Relaxed surfaces of Al3Si (Pm-3m)

Miller indices refer to the conventional cell with roughly a = 4.0 Å. A slab's termination, or an adsorbate's site, needn't be the most stable one. Unless it was free, the lattice is the bulk crystal's, which may come from another functional.

A (311) slab (24 Al and 8 Si atoms), relaxed in r2SCAN:
32
Lattice="5.5756 0 0 2.7878 9.2461 0 0 0 22.241" pbc="T T F"
Al 4.19 4.67 7.02
Al 6.979 4.669 7.023
Al 5.579 9.083 7.077
Si 5.583 0.034 7.19
Al 4.163 2.106 7.939
Al 1.42 2.107 7.955
Al 2.795 6.825 7.994
Si 5.587 6.704 8.163
Al 5.577 4.113 9.386
Si 2.795 4.28 9.401
Al 4.179 8.884 9.473
Al 6.984 8.878 9.464
Al 2.795 1.814 10.4
Al 4.194 6.297 10.443
Al 6.971 6.292 10.441
Si 5.577 1.7 10.514
Si 5.574 8.386 11.727
Al 1.382 3.79 11.798
Al 4.18 3.794 11.8
Al 2.781 8.273 11.841
Al 1.396 1.202 12.768
Al 4.167 1.209 12.777
Si 2.78 5.806 12.84
Al 5.574 5.973 12.855
Si 5.565 3.383 14.078
Al 2.781 3.262 14.247
Al 4.155 7.979 14.286
Al 6.989 7.981 14.302
Si 2.781 0.806 15.051
Al 5.572 1.004 15.164
Al 4.172 5.417 15.218
Al 6.961 5.417 15.221

A (311) slab with F added as an adsorbate (48 Al, 1 F and 16 Si atoms), relaxed in r2SCAN with the first 32 atoms held:
65
Lattice="2.7878 9.2461 0 -11.1512 0 0 0 0 22.241" pbc="T T F"
Al -6.961 4.67 5.77
Al -4.172 4.669 5.773
Al -1.385 4.67 5.77
Al 1.404 4.669 5.773
Al -5.572 9.083 5.827
Al 0.004 9.083 5.827
Si -5.569 0.034 5.94
Si 0.007 0.034 5.94
Al -9.731 2.107 6.705
Al -6.989 2.106 6.689
Al -4.155 2.107 6.705
Al -1.413 2.106 6.689
Al -8.357 6.825 6.744
Al -2.781 6.825 6.744
Si -5.565 6.704 6.913
Si 0.011 6.704 6.913
Al -5.574 4.113 8.136
Al 0.001 4.113 8.136
Si -8.356 4.28 8.151
Si -2.78 4.28 8.151
Al -6.972 8.884 8.223
Al -4.167 8.878 8.214
Al -1.396 8.884 8.223
Al 1.409 8.878 8.214
Al -8.356 1.814 9.15
Al -2.781 1.814 9.15
Al -6.957 6.297 9.193
Al -4.18 6.292 9.191
Al -1.382 6.297 9.193
Al 1.396 6.292 9.191
Si -5.574 1.7 9.264
Si 0.001 1.7 9.264
Al -6.955 3.81 10.537
Al -4.168 3.811 10.534
Al -1.368 3.81 10.547
Si -5.567 8.376 10.496
Si 0.008 8.418 10.466
Al -9.755 3.794 10.555
Al -8.355 8.3 10.582
Al -2.785 8.307 10.578
Al -9.726 1.221 11.513
Al -6.971 1.229 11.518
Al -4.151 1.247 11.517
Al -1.382 1.248 11.52
Si -8.374 5.821 11.543
Si -2.77 5.83 11.541
Al 0.019 6.006 11.607
Al -5.563 5.984 11.652
Si -5.566 3.42 12.776
Si 0.01 3.473 12.882
Al -8.352 3.301 12.998
Al -2.768 3.317 12.985
Al -1.376 8.04 13.01
Al 1.429 8.043 13.032
Al -6.986 7.992 13.059
Al -4.113 7.994 13.057
Si -8.344 0.839 13.783
Si -2.776 0.868 13.792
Al -5.557 1.053 13.912
Al 0.028 1.072 13.904
Al -6.991 5.449 13.972
Al -4.134 5.461 13.973
Al -1.401 5.498 13.959
Al 1.431 5.498 13.968
F -5.561 5.398 15.174

A (311) slab with F added as an adsorbate (48 Al, 1 F and 16 Si atoms), relaxed in r2SCAN with the first 32 atoms held:
65
Lattice="2.7878 9.2461 0 -11.1512 0 0 0 0 22.241" pbc="T T F"
Al -6.961 4.67 5.77
Al -4.172 4.669 5.773
Al -1.385 4.67 5.77
Al 1.404 4.669 5.773
Al -5.572 9.083 5.827
Al 0.004 9.083 5.827
Si -5.569 0.034 5.94
Si 0.007 0.034 5.94
Al -9.731 2.107 6.705
Al -6.989 2.106 6.689
Al -4.155 2.107 6.705
Al -1.413 2.106 6.689
Al -8.357 6.825 6.744
Al -2.781 6.825 6.744
Si -5.565 6.704 6.913
Si 0.011 6.704 6.913
Al -5.574 4.113 8.136
Al 0.001 4.113 8.136
Si -8.356 4.28 8.151
Si -2.78 4.28 8.151
Al -6.972 8.884 8.223
Al -4.167 8.878 8.214
Al -1.396 8.884 8.223
Al 1.409 8.878 8.214
Al -8.356 1.814 9.15
Al -2.781 1.814 9.15
Al -6.957 6.297 9.193
Al -4.18 6.292 9.191
Al -1.382 6.297 9.193
Al 1.396 6.292 9.191
Si -5.574 1.7 9.264
Si 0.001 1.7 9.264
Si -5.547 8.42 10.446
Si -0.008 8.411 10.449
Al -9.747 3.801 10.553
Al -6.952 3.817 10.557
Al -4.185 3.813 10.558
Al -1.37 3.811 10.553
Al -8.353 8.319 10.593
Al -2.781 8.303 10.582
Al -9.735 1.245 11.548
Al -6.962 1.243 11.509
Al -4.148 1.228 11.5
Al -1.375 1.247 11.544
Si -8.363 5.843 11.569
Si -2.78 5.835 11.569
Al -5.57 6.031 11.605
Al 0.024 6.016 11.601
Si 0.02 3.408 12.822
Si -5.574 3.449 12.851
Al -8.353 3.312 12.997
Al -2.771 3.303 12.983
Al -4.124 8.002 13.029
Al -1.396 7.991 13.025
Al -6.976 8.066 13.052
Al 1.454 8.062 13.053
Si -2.829 0.852 13.749
Si -8.279 0.851 13.753
Al -5.548 1.047 13.901
Al -6.967 5.488 13.944
Al -1.371 5.442 13.952
Al -4.162 5.465 13.955
Al 1.408 5.484 13.951
Al 0.022 1.103 14.085
F 0.01 1.298 15.735
